Relaxed structures from a DFT study of these cases:
- a 2-atom Sn cluster on bare cubic TaN(100), distorted
- a single Sn adatom on bare cubic TaN(100), distorted
- a 3-atom Sn cluster on bare cubic TaN(100), distorted
- a 4-atom Sn cluster on bare cubic TaN(100), distorted
- a 5-atom Sn cluster on bare cubic TaN(100), distorted
- a 6-atom Sn cluster on bare cubic TaN(100), distorted

They can include metastable forms and reference structures, such as a clean host or a free molecule. Learned potentials proposed many of the starting structures, and made any amorphous part.

A slab (N48Sn5Ta48, net moment 0.1 μB), relaxed in RPBE with the first 32 atoms held:
101
Lattice="12.4087 0 0 0 12.4087 0 0 0 23.4" pbc="T T F"
N 0 0 2
N 3.102 0 2
N 6.204 0 2
N 9.307 0 2
Ta 1.551 1.551 2
Ta 4.653 1.551 2
Ta 7.755 1.551 2
Ta 10.858 1.551 2
N 0 3.102 2
N 3.102 3.102 2
N 6.204 3.102 2
N 9.307 3.102 2
Ta 1.551 4.653 2
Ta 4.653 4.653 2
Ta 7.755 4.653 2
Ta 10.858 4.653 2
N 0 6.204 2
N 3.102 6.204 2
N 6.204 6.204 2
N 9.307 6.204 2
Ta 1.551 7.755 2
Ta 4.653 7.755 2
Ta 7.755 7.755 2
Ta 10.858 7.755 2
N 0 9.306 2
N 3.102 9.306 2
N 6.204 9.306 2
N 9.307 9.306 2
Ta 1.551 10.858 2
Ta 4.653 10.858 2
Ta 7.755 10.858 2
Ta 10.858 10.858 2
N 4.671 1.389 4.102
N 10.872 1.386 4.113
N 7.769 4.5 4.12
N 4.674 4.83 4.14
N 10.829 4.814 4.139
Ta 9.478 9.302 4.146
N 7.785 10.688 4.125
N 4.64 11.021 4.127
Ta 2.983 0.034 4.233
Ta 6.373 0.009 4.195
Ta 9.145 0.016 4.191
N 1.552 1.731 4.165
N 7.758 1.694 4.18
Ta 3.266 3.102 4.204
Ta 6.093 3.092 4.205
Ta 9.444 3.079 4.18
N 1.564 4.499 4.169
Ta 2.986 6.222 4.218
Ta 9.141 6.21 4.248
N 4.685 7.591 4.17
N 10.854 7.591 4.156
N 1.553 7.917 4.188
N 7.764 7.925 4.188
Ta 3.24 9.289 4.2
N 1.568 10.714 4.188
N 10.86 11.027 4.163
Ta 0.103 0.015 4.335
Ta 12.27 3.103 4.26
Ta 0.098 6.212 4.259
Ta 6.358 6.196 4.327
Ta 6.105 9.314 4.285
Ta 12.284 9.314 4.281
Ta 1.504 1.486 6.309
N 9.295 3.103 6.348
Ta 1.496 4.71 6.315
Ta 4.659 4.711 6.276
Ta 10.973 4.715 6.296
Ta 1.497 7.665 6.344
Ta 4.698 7.735 6.31
Ta 10.973 7.7 6.34
N 9.314 9.288 6.326
Ta 4.624 10.779 6.263
Ta 1.542 10.884 6.314
N 6.173 0.037 6.417
N 9.316 0.019 6.363
Ta 4.7 1.563 6.434
Ta 10.846 1.565 6.421
N 6.234 3.068 6.392
Ta 7.7 4.653 6.435
Ta 7.703 7.716 6.4
Ta 10.976 10.78 6.388
Ta 7.715 10.995 6.409
N 3.087 3.124 6.485
N 9.333 6.198 6.532
N 0.047 3.104 6.63
N 3.103 9.273 6.582
N 6.205 9.319 6.612
N 3.107 12.396 6.591
N 3.096 6.203 6.662
N 0.088 9.28 6.69
N 12.4 12.384 6.73
N 6.175 6.214 6.761
N 0.018 6.186 6.976
Ta 7.767 1.548 7.075
Sn 9.254 9.433 8.74
Sn 5.555 1.632 9.33
Sn 9.919 1.659 9.295
Sn 7.728 3.61 9.31
Sn 7.794 12.028 9.4

A slab (N48Sn5Ta48, net moment 0.5 μB), relaxed in r2SCAN+rVV10 with the first 32 atoms held:
101
Lattice="12.4087 0 0 0 12.4087 0 0 0 23.4" pbc="T T F"
N 0 0 2
N 3.102 0 2
N 6.204 0 2
N 9.307 0 2
Ta 1.551 1.551 2
Ta 4.653 1.551 2
Ta 7.755 1.551 2
Ta 10.858 1.551 2
N 0 3.102 2
N 3.102 3.102 2
N 6.204 3.102 2
N 9.307 3.102 2
Ta 1.551 4.653 2
Ta 4.653 4.653 2
Ta 7.755 4.653 2
Ta 10.858 4.653 2
N 0 6.204 2
N 3.102 6.204 2
N 6.204 6.204 2
N 9.307 6.204 2
Ta 1.551 7.755 2
Ta 4.653 7.755 2
Ta 7.755 7.755 2
Ta 10.858 7.755 2
N 0 9.306 2
N 3.102 9.306 2
N 6.204 9.306 2
N 9.307 9.306 2
Ta 1.551 10.858 2
Ta 4.653 10.858 2
Ta 7.755 10.858 2
Ta 10.858 10.858 2
Ta 6.363 0.009 4.106
N 10.928 1.372 4.126
N 7.771 1.723 4.133
N 1.541 1.755 4.103
Ta 6.083 3.105 4.13
N 1.539 4.48 4.108
N 7.766 4.49 4.092
N 4.674 4.824 4.113
N 10.869 4.855 4.06
Ta 0.186 6.21 4.126
Ta 6.379 6.213 4.11
N 4.668 7.589 4.133
N 10.869 7.565 4.058
N 1.537 7.939 4.113
N 7.772 7.929 4.097
Ta 6.083 9.299 4.13
N 1.541 10.665 4.123
N 7.761 10.698 4.148
N 4.678 11.028 4.143
N 10.929 11.047 4.113
Ta 0.234 0.006 4.151
Ta 2.977 0.005 4.196
Ta 9.231 0.002 4.225
N 4.675 1.387 4.178
Ta 9.469 3.131 4.237
Ta 12.218 3.133 4.17
Ta 2.948 6.208 4.202
Ta 9.466 9.287 4.233
Ta 12.219 9.288 4.168
Ta 3.218 3.112 4.26
Ta 9.167 6.208 4.286
Ta 3.211 9.296 4.259
Ta 7.878 1.447 6.231
Ta 10.765 1.474 6.231
Ta 1.649 1.582 6.21
Ta 4.567 1.617 6.25
Ta 4.583 4.542 6.215
Ta 4.587 7.854 6.223
Ta 1.647 10.815 6.219
Ta 4.564 10.775 6.231
Ta 10.762 10.931 6.224
Ta 7.875 10.958 6.239
Ta 10.806 4.544 6.339
Ta 1.707 4.581 6.29
N 0.04 6.203 6.258
N 6.156 6.204 6.286
Ta 1.706 7.816 6.292
Ta 10.811 7.868 6.337
N 6.209 -0.001 6.376
N 0.017 3.048 6.379
N 6.209 3.078 6.367
Ta 7.858 4.8 6.377
N 9.511 6.206 6.423
Ta 7.859 7.607 6.38
N 6.208 9.329 6.372
N 0.016 9.36 6.387
N 0.05 12.407 6.39
N 9.231 3.064 6.505
N 3.195 6.201 6.483
N 9.23 9.344 6.506
N 3.146 12.404 6.583
N 3.11 3.066 6.798
N 3.111 9.333 6.796
N 9.338 -0.001 6.874
Sn 0.588 6.202 8.557
Sn 7.868 6.2 9.014
Sn 10.579 4.552 9.266
Sn 10.576 7.851 9.263
Sn 9.455 6.202 11.382

A slab (N48Sn5Ta48), relaxed in RPBE with the first 32 atoms held:
101
Lattice="12.4087 0 0 0 12.4087 0 0 0 23.4" pbc="T T F"
N 0 0 2
N 3.102 0 2
N 6.204 0 2
N 9.307 0 2
Ta 1.551 1.551 2
Ta 4.653 1.551 2
Ta 7.755 1.551 2
Ta 10.858 1.551 2
N 0 3.102 2
N 3.102 3.102 2
N 6.204 3.102 2
N 9.307 3.102 2
Ta 1.551 4.653 2
Ta 4.653 4.653 2
Ta 7.755 4.653 2
Ta 10.858 4.653 2
N 0 6.204 2
N 3.102 6.204 2
N 6.204 6.204 2
N 9.307 6.204 2
Ta 1.551 7.755 2
Ta 4.653 7.755 2
Ta 7.755 7.755 2
Ta 10.858 7.755 2
N 0 9.306 2
N 3.102 9.306 2
N 6.204 9.306 2
N 9.307 9.306 2
Ta 1.551 10.858 2
Ta 4.653 10.858 2
Ta 7.755 10.858 2
Ta 10.858 10.858 2
N 7.771 4.503 4.123
N 10.854 4.83 4.103
N 10.854 7.578 4.103
N 7.771 7.906 4.123
Ta 0.194 0 4.193
Ta 6.329 0 4.159
N 4.667 1.402 4.192
N 10.908 1.391 4.162
N 1.542 1.729 4.162
N 7.762 1.704 4.176
Ta 6.094 3.112 4.182
Ta 12.249 3.129 4.22
N 1.542 4.495 4.152
N 4.662 4.811 4.161
Ta 0.148 6.204 4.173
Ta 6.359 6.204 4.175
N 4.663 7.597 4.161
N 1.541 7.913 4.152
Ta 6.094 9.296 4.182
Ta 12.249 9.279 4.22
N 1.542 10.679 4.162
N 7.762 10.704 4.176
N 4.667 11.006 4.192
N 10.908 11.018 4.162
Ta 2.995 0 4.255
Ta 9.237 0 4.25
Ta 3.196 3.111 4.288
Ta 9.44 3.131 4.305
Ta 2.966 6.204 4.252
Ta 9.182 6.204 4.345
Ta 3.196 9.297 4.288
Ta 9.44 9.277 4.304
Ta 7.857 1.452 6.314
Ta 10.763 1.477 6.316
Ta 1.64 1.582 6.307
Ta 4.566 1.609 6.327
Ta 4.578 4.553 6.302
Ta 4.578 7.856 6.302
Ta 1.64 10.826 6.307
Ta 4.566 10.8 6.327
Ta 10.762 10.931 6.316
Ta 7.857 10.956 6.314
Ta 1.677 4.575 6.38
Ta 10.805 4.565 6.45
N 0.031 6.204 6.351
N 6.142 6.204 6.388
Ta 1.677 7.834 6.38
Ta 10.805 7.843 6.45
N 0.043 0 6.492
N 6.191 0 6.485
N 0.004 3.044 6.493
N 6.211 3.081 6.469
Ta 7.834 4.761 6.467
N 9.455 6.204 6.545
Ta 7.833 7.647 6.467
N 6.211 9.327 6.469
N 0.004 9.364 6.493
N 9.233 3.057 6.62
N 3.161 6.204 6.575
N 9.234 9.351 6.62
N 3.129 0 6.721
N 3.112 3.068 6.927
N 3.112 9.34 6.927
N 9.321 0 6.992
Sn 0.595 6.205 8.747
Sn 7.777 6.204 9.161
Sn 10.54 4.516 9.442
Sn 10.54 7.893 9.442
Sn 9.384 6.204 11.582

A slab (N48Sn6Ta48), relaxed in PBEsol with the first 32 atoms held:
102
Lattice="12.4087 0 0 0 12.4087 0 0 0 23.4" pbc="T T F"
N 0 0 2
N 3.102 0 2
N 6.204 0 2
N 9.307 0 2
Ta 1.551 1.551 2
Ta 4.653 1.551 2
Ta 7.755 1.551 2
Ta 10.858 1.551 2
N 0 3.102 2
N 3.102 3.102 2
N 6.204 3.102 2
N 9.307 3.102 2
Ta 1.551 4.653 2
Ta 4.653 4.653 2
Ta 7.755 4.653 2
Ta 10.858 4.653 2
N 0 6.204 2
N 3.102 6.204 2
N 6.204 6.204 2
N 9.307 6.204 2
Ta 1.551 7.755 2
Ta 4.653 7.755 2
Ta 7.755 7.755 2
Ta 10.858 7.755 2
N 0 9.306 2
N 3.102 9.306 2
N 6.204 9.306 2
N 9.307 9.306 2
Ta 1.551 10.858 2
Ta 4.653 10.858 2
Ta 7.755 10.858 2
Ta 10.858 10.858 2
N 4.645 1.389 4.127
N 10.846 1.382 4.109
N 1.518 1.723 4.128
N 7.763 1.716 4.125
Ta 6.057 3.089 4.139
Ta 12.215 3.111 4.117
N 1.509 4.499 4.12
N 7.738 4.473 4.076
N 4.673 4.819 4.118
N 10.856 4.823 4.082
Ta 0.115 6.234 4.143
N 4.652 7.571 4.105
N 10.846 7.633 4.127
N 1.56 7.916 4.092
N 7.753 7.928 4.074
Ta 6.043 9.304 4.14
Ta 9.463 9.316 4.131
Ta 12.243 9.301 4.114
N 1.557 10.688 4.116
N 7.729 10.697 4.123
N 4.656 11.024 4.126
N 10.862 11.027 4.09
Ta 2.978 0.005 4.213
Ta 6.349 0.006 4.183
Ta 3.205 3.109 4.179
Ta 9.44 3.127 4.223
Ta 2.957 6.205 4.23
Ta 6.383 6.2 4.193
Ta 9.183 6.206 4.156
Ta 3.227 9.29 4.186
Ta 0.121 12.406 4.17
Ta 9.195 12.39 4.267
Ta 4.612 1.512 6.211
Ta 7.798 1.504 6.216
N 0.049 3.102 6.25
Ta 1.653 4.704 6.236
Ta 4.609 4.695 6.191
Ta 4.619 7.766 6.19
N -0.001 9.28 6.241
Ta 1.648 10.947 6.212
Ta 4.609 10.905 6.209
Ta 1.667 1.473 6.251
Ta 10.763 1.587 6.288
Ta 7.79 4.729 6.309
Ta 10.791 4.702 6.301
N 12.383 6.237 6.278
N 9.438 6.333 6.266
Ta 1.564 7.691 6.305
Ta 7.803 7.696 6.274
N 9.357 9.272 6.274
Ta 10.847 10.826 6.314
Ta 7.779 10.924 6.269
N 0.026 0.022 6.404
N 6.179 3.106 6.383
N 6.158 6.218 6.437
N 6.167 9.329 6.358
N 6.207 0.006 6.531
N 3.138 3.1 6.507
N 9.234 3.11 6.496
N 3.107 9.327 6.502
N 9.332 0.007 6.607
N 3.155 6.227 6.609
N 3.148 12.403 6.72
Ta 10.913 7.813 6.996
Sn 12.319 2.945 8.541
Sn 8.381 6.051 8.947
Sn 8.532 8.917 8.92
Sn 11.206 9.944 9.137
Sn 11.213 5.623 9.192
Sn 0.66 7.782 9.156

A slab (N48Sn6Ta48), relaxed in PBEsol with the first 32 atoms held:
102
Lattice="12.4087 0 0 0 12.4087 0 0 0 23.4" pbc="T T F"
N 0 0 2
N 3.102 0 2
N 6.204 0 2
N 9.307 0 2
Ta 1.551 1.551 2
Ta 4.653 1.551 2
Ta 7.755 1.551 2
Ta 10.858 1.551 2
N 0 3.102 2
N 3.102 3.102 2
N 6.204 3.102 2
N 9.307 3.102 2
Ta 1.551 4.653 2
Ta 4.653 4.653 2
Ta 7.755 4.653 2
Ta 10.858 4.653 2
N 0 6.204 2
N 3.102 6.204 2
N 6.204 6.204 2
N 9.307 6.204 2
Ta 1.551 7.755 2
Ta 4.653 7.755 2
Ta 7.755 7.755 2
Ta 10.858 7.755 2
N 0 9.306 2
N 3.102 9.306 2
N 6.204 9.306 2
N 9.307 9.306 2
Ta 1.551 10.858 2
Ta 4.653 10.858 2
Ta 7.755 10.858 2
Ta 10.858 10.858 2
N 4.646 1.378 4.121
N 10.853 1.366 4.113
N 1.542 1.709 4.124
N 7.768 1.72 4.126
N 1.544 4.472 4.103
N 7.787 4.49 4.104
N 4.64 4.821 4.117
N 10.857 4.809 4.075
Ta 9.186 6.233 4.136
N 4.653 7.565 4.11
N 10.87 7.627 4.128
N 1.55 7.926 4.063
N 7.747 7.919 4.079
Ta 9.476 9.293 4.133
Ta 12.253 9.314 4.146
N 1.585 10.678 4.104
N 7.749 10.677 4.114
N 4.64 11.014 4.124
N 10.835 11.035 4.058
Ta 3.243 3.086 4.154
Ta 6.09 3.105 4.195
Ta 9.474 3.103 4.164
Ta 12.264 3.106 4.226
Ta 0.119 6.218 4.162
Ta 2.934 6.207 4.169
Ta 6.351 6.206 4.215
Ta 3.251 9.287 4.165
Ta 6.082 9.29 4.233
Ta 0.126 12.376 4.229
Ta 2.944 12.403 4.161
Ta 6.329 12.397 4.209
Ta 9.141 12.397 4.151
Ta 1.483 1.543 6.209
Ta 7.669 1.547 6.209
Ta 4.709 1.59 6.212
Ta 10.892 1.601 6.205
Ta 1.542 4.637 6.194
Ta 4.696 4.631 6.201
Ta 7.672 4.639 6.2
Ta 4.699 7.786 6.201
Ta 4.708 10.829 6.21
Ta 10.898 4.655 6.274
N 9.353 6.221 6.276
N 12.33 6.244 6.296
Ta 1.512 7.684 6.273
Ta 7.767 7.7 6.286
N 9.342 9.23 6.255
N 12.377 9.185 6.281
Ta 10.921 10.758 6.263
Ta 1.498 10.935 6.261
Ta 7.68 10.941 6.251
N 3.094 0.017 6.432
N 9.288 0.05 6.361
N 9.281 3.093 6.425
N 3.139 6.177 6.414
N 3.113 9.317 6.409
N 12.351 0.045 6.508
N 3.113 3.092 6.467
N 6.158 6.193 6.54
N 6.232 9.305 6.541
N 6.158 0.014 6.607
N 0.024 3.103 6.573
N 6.204 3.109 6.648
Ta 10.85 7.718 7.071
Sn 0.026 10.07 8.894
Sn 9.501 10.162 8.893
Sn 0.81 7.205 9.107
Sn 8.566 7.361 9.134
Sn 10.835 5.497 9.173
Sn 10.941 8.171 10.81

A slab (N48Sn6Ta48, net moment 0.8 μB), relaxed in r2SCAN+rVV10 with the first 32 atoms held:
102
Lattice="12.4087 0 0 0 12.4087 0 0 0 23.4" pbc="T T F"
N 0 0 2
N 3.102 0 2
N 6.204 0 2
N 9.307 0 2
Ta 1.551 1.551 2
Ta 4.653 1.551 2
Ta 7.755 1.551 2
Ta 10.858 1.551 2
N 0 3.102 2
N 3.102 3.102 2
N 6.204 3.102 2
N 9.307 3.102 2
Ta 1.551 4.653 2
Ta 4.653 4.653 2
Ta 7.755 4.653 2
Ta 10.858 4.653 2
N 0 6.204 2
N 3.102 6.204 2
N 6.204 6.204 2
N 9.307 6.204 2
Ta 1.551 7.755 2
Ta 4.653 7.755 2
Ta 7.755 7.755 2
Ta 10.858 7.755 2
N 0 9.306 2
N 3.102 9.306 2
N 6.204 9.306 2
N 9.307 9.306 2
Ta 1.551 10.858 2
Ta 4.653 10.858 2
Ta 7.755 10.858 2
Ta 10.858 10.858 2
N 4.627 1.375 4.139
N 10.842 1.382 4.114
N 1.515 1.736 4.142
Ta 6.031 3.065 4.133
Ta 12.193 3.114 4.114
N 1.496 4.499 4.142
N 7.705 4.455 4.07
N 4.701 4.83 4.112
N 10.875 4.838 4.103
Ta 0.138 6.244 4.136
N 4.665 7.561 4.143
N 10.841 7.637 4.105
N 1.559 7.932 4.11
N 7.77 7.951 4.092
Ta 6.018 9.306 4.137
Ta 9.483 9.336 4.125
Ta 12.229 9.315 4.12
N 7.721 10.702 4.108
N 4.661 11.032 4.12
N 10.869 11.052 4.105
Ta 0.144 12.402 4.143
Ta 2.972 0.005 4.245
Ta 6.352 0.017 4.206
N 7.772 1.723 4.155
Ta 3.211 3.116 4.186
Ta 6.418 6.218 4.202
Ta 9.174 6.196 4.155
Ta 3.235 9.289 4.213
N 1.555 10.681 4.154
Ta 9.438 3.137 4.274
Ta 2.963 6.211 4.266
Ta 9.192 12.395 4.325
Ta 4.591 1.483 6.235
Ta 7.78 1.502 6.248
N 0.047 3.122 6.247
Ta 4.589 4.686 6.195
Ta 4.597 7.773 6.218
N 12.393 9.278 6.23
Ta 4.591 10.927 6.222
Ta 1.683 10.959 6.247
Ta 1.683 1.45 6.275
Ta 10.741 1.641 6.318
Ta 1.671 4.737 6.251
Ta 10.745 4.713 6.341
Ta 7.84 4.754 6.35
N 12.384 6.241 6.264
N 9.46 6.376 6.257
Ta 1.586 7.667 6.343
Ta 7.821 7.694 6.324
N 6.169 9.328 6.333
N 9.359 9.296 6.264
Ta 10.826 10.847 6.343
Ta 7.787 10.95 6.267
N 0.028 0.017 6.375
N 6.168 3.115 6.362
N 6.163 6.222 6.421
N 3.128 3.092 6.523
N 3.094 9.332 6.549
N 6.198 0.005 6.572
N 9.198 3.104 6.563
N 9.343 0.035 6.669
N 3.183 6.23 6.687
N 3.146 12.403 6.857
Ta 10.93 7.839 7.031
Sn 12.326 2.931 8.541
Sn 8.355 5.932 9.025
Sn 8.524 8.784 8.984
Sn 11.2 5.593 9.224
Sn 0.632 7.781 9.196
Sn 11.151 9.947 9.18

A slab (N48Sn6Ta48, net moment 0.3 μB), relaxed in RPBE with the first 32 atoms held:
102
Lattice="12.4087 0 0 0 12.4087 0 0 0 23.4" pbc="T T F"
N 0 0 2
N 3.102 0 2
N 6.204 0 2
N 9.307 0 2
Ta 1.551 1.551 2
Ta 4.653 1.551 2
Ta 7.755 1.551 2
Ta 10.858 1.551 2
N 0 3.102 2
N 3.102 3.102 2
N 6.204 3.102 2
N 9.307 3.102 2
Ta 1.551 4.653 2
Ta 4.653 4.653 2
Ta 7.755 4.653 2
Ta 10.858 4.653 2
N 0 6.204 2
N 3.102 6.204 2
N 6.204 6.204 2
N 9.307 6.204 2
Ta 1.551 7.755 2
Ta 4.653 7.755 2
Ta 7.755 7.755 2
Ta 10.858 7.755 2
N 0 9.306 2
N 3.102 9.306 2
N 6.204 9.306 2
N 9.307 9.306 2
Ta 1.551 10.858 2
Ta 4.653 10.858 2
Ta 7.755 10.858 2
Ta 10.858 10.858 2
N 10.827 1.391 4.141
N 7.748 4.474 4.114
N 10.844 4.817 4.114
N 10.846 7.642 4.143
N 1.552 7.897 4.14
N 7.74 7.925 4.122
N 10.848 11.016 4.133
Ta 6.332 0.006 4.247
N 4.653 1.41 4.176
N 1.509 1.711 4.19
N 7.783 1.697 4.191
Ta 3.193 3.11 4.23
Ta 6.075 3.086 4.183
Ta 12.227 3.111 4.165
N 1.514 4.514 4.167
N 4.679 4.81 4.167
Ta 0.101 6.225 4.201
Ta 9.185 6.208 4.216
N 4.668 7.577 4.152
Ta 6.044 9.314 4.186
Ta 9.444 9.316 4.181
Ta 12.259 9.307 4.152
N 1.55 10.709 4.18
N 7.737 10.712 4.174
N 4.653 11.016 4.171
Ta 0.092 12.407 4.233
Ta 3.003 0.013 4.277
Ta 9.443 3.13 4.316
Ta 2.98 6.207 4.327
Ta 6.388 6.198 4.282
Ta 3.212 9.289 4.251
Ta 9.2 12.384 4.399
Ta 4.585 1.469 6.328
Ta 7.791 1.509 6.337
N 0.056 3.102 6.348
Ta 1.647 4.707 6.342
Ta 4.611 4.705 6.294
Ta 4.598 7.763 6.292
N 12.375 9.268 6.319
Ta 4.58 10.944 6.323
Ta 1.673 10.975 6.335
Ta 1.679 1.46 6.376
Ta 10.789 1.591 6.41
Ta 10.817 4.715 6.431
Ta 7.788 4.752 6.444
N 9.461 6.348 6.365
N 12.373 6.255 6.386
Ta 1.559 7.692 6.428
Ta 7.823 7.69 6.409
N 6.16 9.333 6.42
N 9.376 9.265 6.364
Ta 10.833 10.845 6.439
Ta 7.762 10.929 6.391
N 0.027 0.016 6.527
N 6.176 3.107 6.457
N 3.143 3.101 6.618
N 9.237 3.117 6.627
N 6.151 6.234 6.561
N 3.094 9.333 6.632
N 6.203 0.009 6.688
N 9.324 0.022 6.792
N 3.15 6.224 6.801
N 3.132 12.406 7.046
Ta 10.928 7.826 7.196
Sn 12.314 2.93 8.744
Sn 8.465 8.983 9.116
Sn 8.24 6.067 9.187
Sn 11.147 5.609 9.426
Sn 0.706 7.781 9.407
Sn 11.208 10.015 9.362

A slab (N48Sn6Ta48, net moment 0.3 μB), relaxed in r2SCAN+rVV10 with the first 32 atoms held:
102
Lattice="12.4087 0 0 0 12.4087 0 0 0 23.4" pbc="T T F"
N 0 0 2
N 3.102 0 2
N 6.204 0 2
N 9.307 0 2
Ta 1.551 1.551 2
Ta 4.653 1.551 2
Ta 7.755 1.551 2
Ta 10.858 1.551 2
N 0 3.102 2
N 3.102 3.102 2
N 6.204 3.102 2
N 9.307 3.102 2
Ta 1.551 4.653 2
Ta 4.653 4.653 2
Ta 7.755 4.653 2
Ta 10.858 4.653 2
N 0 6.204 2
N 3.102 6.204 2
N 6.204 6.204 2
N 9.307 6.204 2
Ta 1.551 7.755 2
Ta 4.653 7.755 2
Ta 7.755 7.755 2
Ta 10.858 7.755 2
N 0 9.306 2
N 3.102 9.306 2
N 6.204 9.306 2
N 9.307 9.306 2
Ta 1.551 10.858 2
Ta 4.653 10.858 2
Ta 7.755 10.858 2
Ta 10.858 10.858 2
Ta 2.916 0.002 4.136
Ta 9.111 0.003 4.129
N 10.849 1.364 4.145
N 1.54 1.722 4.131
N 7.771 1.741 4.136
Ta 3.271 3.084 4.134
N 1.568 4.453 4.142
N 7.786 4.49 4.129
N 4.641 4.834 4.115
N 10.856 4.826 4.08
Ta 9.169 6.233 4.13
N 10.881 7.618 4.105
N 1.543 7.936 4.053
N 7.747 7.93 4.085
Ta 3.27 9.286 4.144
Ta 9.498 9.286 4.137
Ta 12.24 9.331 4.15
N 1.594 10.671 4.128
N 7.764 10.666 4.128
N 4.62 11.024 4.143
N 10.802 11.054 4.085
N 4.641 1.358 4.157
Ta 6.092 3.102 4.23
Ta 9.492 3.109 4.151
Ta 0.138 6.205 4.182
Ta 2.916 6.207 4.167
N 4.645 7.563 4.157
Ta 6.328 12.398 4.237
Ta 12.269 3.108 4.275
Ta 6.357 6.213 4.26
Ta 6.079 9.29 4.279
Ta 0.11 12.373 4.291
Ta 1.449 1.496 6.228
Ta 7.628 1.539 6.228
Ta 4.724 1.604 6.243
Ta 10.872 1.627 6.23
Ta 1.49 4.622 6.222
Ta 4.712 4.609 6.21
Ta 7.643 4.636 6.228
Ta 4.751 7.788 6.238
N 9.35 9.232 6.24
Ta 4.738 10.792 6.231
N 9.268 0.051 6.336
Ta 10.923 4.659 6.298
N 9.352 6.221 6.272
N 12.304 6.247 6.317
Ta 1.499 7.636 6.287
Ta 7.757 7.689 6.311
N 12.383 9.143 6.274
Ta 10.977 10.753 6.308
Ta 1.43 10.934 6.295
Ta 7.662 10.954 6.261
N 3.076 0.001 6.395
N 3.107 3.085 6.438
N 9.268 3.103 6.414
N 3.14 6.166 6.39
N 3.122 9.296 6.375
N 12.297 0.071 6.589
N 0.026 3.078 6.65
N 6.143 6.185 6.616
N 6.275 9.303 6.618
N 6.127 0.012 6.676
N 6.209 3.105 6.75
Ta 10.841 7.716 7.114
Sn 0.106 10.049 8.961
Sn 9.609 10.196 8.966
Sn 0.848 7.178 9.141
Sn 10.828 5.511 9.218
Sn 8.589 7.431 9.189
Sn 11.011 8.158 10.89

A slab (N48Sn6Ta48, net moment 0.1 μB), relaxed in RPBE with the first 32 atoms held:
102
Lattice="12.4087 0 0 0 12.4087 0 0 0 23.4" pbc="T T F"
N 0 0 2
N 3.102 0 2
N 6.204 0 2
N 9.307 0 2
Ta 1.551 1.551 2
Ta 4.653 1.551 2
Ta 7.755 1.551 2
Ta 10.858 1.551 2
N 0 3.102 2
N 3.102 3.102 2
N 6.204 3.102 2
N 9.307 3.102 2
Ta 1.551 4.653 2
Ta 4.653 4.653 2
Ta 7.755 4.653 2
Ta 10.858 4.653 2
N 0 6.204 2
N 3.102 6.204 2
N 6.204 6.204 2
N 9.307 6.204 2
Ta 1.551 7.755 2
Ta 4.653 7.755 2
Ta 7.755 7.755 2
Ta 10.858 7.755 2
N 0 9.306 2
N 3.102 9.306 2
N 6.204 9.306 2
N 9.307 9.306 2
Ta 1.551 10.858 2
Ta 4.653 10.858 2
Ta 7.755 10.858 2
Ta 10.858 10.858 2
N 1.55 4.473 4.145
N 7.793 4.511 4.148
N 10.859 4.82 4.112
N 10.866 7.628 4.145
N 1.564 7.915 4.106
N 7.742 7.91 4.132
N 7.749 10.679 4.149
N 10.846 11.017 4.133
Ta 2.961 0.004 4.208
N 4.654 1.383 4.193
N 10.862 1.371 4.169
N 1.523 1.697 4.195
N 7.795 1.707 4.177
Ta 3.227 3.079 4.183
Ta 9.476 3.111 4.212
N 4.633 4.801 4.175
Ta 2.936 6.195 4.195
Ta 9.189 6.235 4.182
N 4.638 7.584 4.158
Ta 3.246 9.31 4.18
Ta 9.466 9.285 4.166
Ta 12.273 9.303 4.208
N 1.565 10.701 4.157
N 4.651 11.02 4.19
Ta 9.154 12.393 4.204
Ta 6.131 3.103 4.252
Ta 12.273 3.123 4.314
Ta 0.108 6.214 4.269
Ta 6.331 6.204 4.295
Ta 6.097 9.289 4.315
Ta 6.325 12.407 4.267
Ta 0.106 12.374 4.365
Ta 1.469 1.517 6.332
Ta 4.75 1.626 6.33
Ta 7.643 1.606 6.331
Ta 10.887 1.57 6.312
Ta 4.744 4.587 6.311
Ta 7.641 4.595 6.318
Ta 4.72 7.818 6.297
N 9.345 9.256 6.339
Ta 4.73 10.843 6.314
Ta 7.675 10.94 6.305
Ta 1.472 4.723 6.37
Ta 10.885 4.688 6.405
N 3.152 6.201 6.422
N 9.32 6.254 6.361
N 12.21 6.316 6.418
Ta 1.429 7.672 6.391
Ta 7.745 7.746 6.393
N 12.319 9.214 6.406
N 3.123 9.314 6.436
Ta 10.918 10.796 6.408
Ta 1.525 10.94 6.369
N 3.116 0.025 6.54
N 9.268 0.041 6.489
N 3.103 3.106 6.495
N 9.28 3.084 6.522
N 12.36 0.024 6.75
N 0.016 3.093 6.696
N 6.167 6.205 6.69
N 6.238 9.33 6.741
N 6.173 0.019 6.796
N 6.203 3.109 6.998
Ta 10.751 7.759 7.28
Sn 0.851 9.306 9.078
Sn 1.024 6.313 9.186
Sn 10.485 5.332 9.342
Sn 8.556 7.706 9.42
Sn 10.337 10.158 9.357
Sn 11.322 7.724 10.99
